Relaxed crystal structures

TmPd6Si4 (P-6m2), relaxed in r2SCAN:
{"group": "P-6m2", "cell": {"a": 7.116, "c": 3.805}, "sites": [["Tm", "1a", 0, 0, 0], ["Pd", "3j", 0.5341, 0.4659, 0], ["Pd", "3k", 0.1967, 0.8033, 0.5], ["Si", "1c", "1/3", "2/3", 0], ["Si", "3k", 0.8093, 0.1907, 0.5]]}

Pd2Si (P-62m), relaxed in revTPSS:
{"group": "P-62m", "cell": {"a": 6.5, "c": 3.406}, "sites": [["Pd", "3f", 0.2648, 0, 0], ["Pd", "3g", 0.6059, 0, 0.5], ["Si", "2c", "1/3", "2/3", 0], ["Si", "1b", 0, 0, 0.5]]}

Ho3Pd7Si4 (C2/m), relaxed in r2SCAN:
{"group": "C2/m", "cell": {"a": 15.43, "b": 3.998, "c": 9.345, "beta": 125.28}, "sites": [["Ho", "2a", 0, 0, 0], ["Ho", "4i", 0.3258, 0, 0.3286], ["Pd", "2c", 0, 0, 0.5], ["Pd", "4i", 0.1702, 0, 0.4221], ["Pd", "4i", 0.3057, 0, 0.9635], ["Pd", "4i", 0.4917, 0, 0.7248], ["Si", "4i", 0.11, 0, 0.8269], ["Si", "4i", 0.3345, 0, 0.7299]]}

LaPd4Si2 (P42/mnm), relaxed in r2SCAN:
{"group": "P4_2/mnm", "cell": {"a": 7.94, "c": 3.781}, "sites": [["La", "2a", 0, 0, 0], ["Pd", "8i", 0.1706, 0.5822, 0], ["Si", "4f", 0.2751, 0.2751, 0]]}

HoPd2Si (Pnma), relaxed in r2SCAN:
{"group": "Pnma", "cell": {"a": 7.271, "b": 6.924, "c": 5.491}, "sites": [["Ho", "4c", 0.0283, 0.25, 0.1431], ["Pd", "8d", 0.1779, 0.0516, 0.593], ["Si", "4c", 0.3775, 0.25, 0.8571]]}
